Relaxed structures from a DFT study of BCl adsorbed on Rh(111)

They can include metastable forms and reference structures, such as a clean host or a free molecule. Learned potentials proposed many of the starting structures, and made any amorphous part.

A slab (BClRh64), relaxed in rev-vdW-DF2 with the first 32 atoms held:
66
Lattice="10.7803 0 0 -5.3901 9.336 0 0 0 22.5" pbc="T T F"
Rh 0 1.556 6
Rh 2.695 1.556 6
Rh 5.39 1.556 6
Rh 8.085 1.556 6
Rh -1.347 3.89 6
Rh 1.347 3.89 6
Rh 4.043 3.89 6
Rh 6.738 3.89 6
Rh -2.695 6.224 6
Rh 0 6.224 6
Rh 2.695 6.224 6
Rh 5.39 6.224 6
Rh -4.043 8.558 6
Rh -1.348 8.558 6
Rh 1.348 8.558 6
Rh 4.043 8.558 6
Rh 1.347 0.778 8.2
Rh 4.043 0.778 8.2
Rh 6.738 0.778 8.2
Rh 9.433 0.778 8.2
Rh 0 3.112 8.2
Rh 2.695 3.112 8.2
Rh 5.39 3.112 8.2
Rh 8.085 3.112 8.2
Rh -1.347 5.446 8.2
Rh 1.347 5.446 8.2
Rh 4.043 5.446 8.2
Rh 6.738 5.446 8.2
Rh -2.695 7.78 8.2
Rh 0 7.78 8.2
Rh 2.695 7.78 8.2
Rh 5.39 7.78 8.2
Rh 8.078 0.001 10.367
Rh 10.777 0.002 10.367
Rh 1.342 2.337 10.368
Rh 4.038 2.335 10.366
Rh 6.732 2.337 10.366
Rh 9.428 2.339 10.367
Rh -2.692 4.672 10.365
Rh -0.012 4.672 10.36
Rh 2.688 4.672 10.365
Rh 5.387 4.672 10.366
Rh -4.043 7.01 10.361
Rh -1.354 7.006 10.379
Rh 1.338 7.01 10.36
Rh 4.037 7.006 10.368
Rh -2.703 9.332 10.361
Rh -0.002 9.331 10.366
Rh -0.007 1.563 12.532
Rh 2.691 1.56 12.534
Rh 5.381 1.562 12.535
Rh 8.078 1.56 12.53
Rh -1.354 3.872 12.532
Rh 1.339 3.893 12.535
Rh 4.035 3.895 12.528
Rh 6.728 3.895 12.535
Rh 2.688 6.23 12.535
Rh 5.385 6.225 12.534
Rh -4.074 8.576 12.53
Rh 1.36 8.573 12.532
Rh 4.032 8.561 12.532
Rh -2.745 6.208 12.592
Rh 0.041 6.2 12.591
Rh -1.359 8.61 12.592
B -1.345 7 13.916
Cl -1.353 7.004 15.66

A slab (BClRh64), relaxed in rev-vdW-DF2 with the first 32 atoms held:
66
Lattice="10.7803 0 0 -5.3901 9.336 0 0 0 22.5" pbc="T T F"
Rh 0 1.556 6
Rh 2.695 1.556 6
Rh 5.39 1.556 6
Rh 8.085 1.556 6
Rh -1.347 3.89 6
Rh 1.347 3.89 6
Rh 4.043 3.89 6
Rh 6.738 3.89 6
Rh -2.695 6.224 6
Rh 0 6.224 6
Rh 2.695 6.224 6
Rh 5.39 6.224 6
Rh -4.043 8.558 6
Rh -1.348 8.558 6
Rh 1.348 8.558 6
Rh 4.043 8.558 6
Rh 1.347 0.778 8.2
Rh 4.043 0.778 8.2
Rh 6.738 0.778 8.2
Rh 9.433 0.778 8.2
Rh 0 3.112 8.2
Rh 2.695 3.112 8.2
Rh 5.39 3.112 8.2
Rh 8.085 3.112 8.2
Rh -1.347 5.446 8.2
Rh 1.347 5.446 8.2
Rh 4.043 5.446 8.2
Rh 6.738 5.446 8.2
Rh -2.695 7.78 8.2
Rh 0 7.78 8.2
Rh 2.695 7.78 8.2
Rh 5.39 7.78 8.2
Rh 6.732 2.326 10.345
Rh -1.343 7.01 10.345
Rh 4.027 7.011 10.344
Rh 5.387 0.002 10.369
Rh 8.079 0.002 10.369
Rh 1.341 2.338 10.361
Rh 4.041 2.34 10.368
Rh 9.423 2.34 10.367
Rh -0.01 4.673 10.367
Rh 2.695 4.672 10.367
Rh 5.391 4.675 10.381
Rh 8.075 4.674 10.377
Rh 1.342 7.006 10.369
Rh 6.732 6.997 10.381
Rh -2.701 9.334 10.368
Rh 5.387 9.334 10.367
Rh -0.008 1.56 12.528
Rh 2.689 1.559 12.529
Rh 5.386 1.566 12.528
Rh 8.073 1.569 12.529
Rh -1.334 3.882 12.543
Rh 1.34 3.895 12.528
Rh 4.013 3.884 12.542
Rh -0.017 6.228 12.529
Rh 2.695 6.227 12.528
Rh -4.052 8.586 12.542
Rh -1.359 8.556 12.528
Rh 1.341 8.562 12.535
Rh 4.04 8.557 12.528
Rh 6.734 3.876 12.604
Rh -2.686 6.234 12.605
Rh 5.361 6.241 12.615
B 6.726 5.45 13.981
Cl 6.733 5.438 15.72
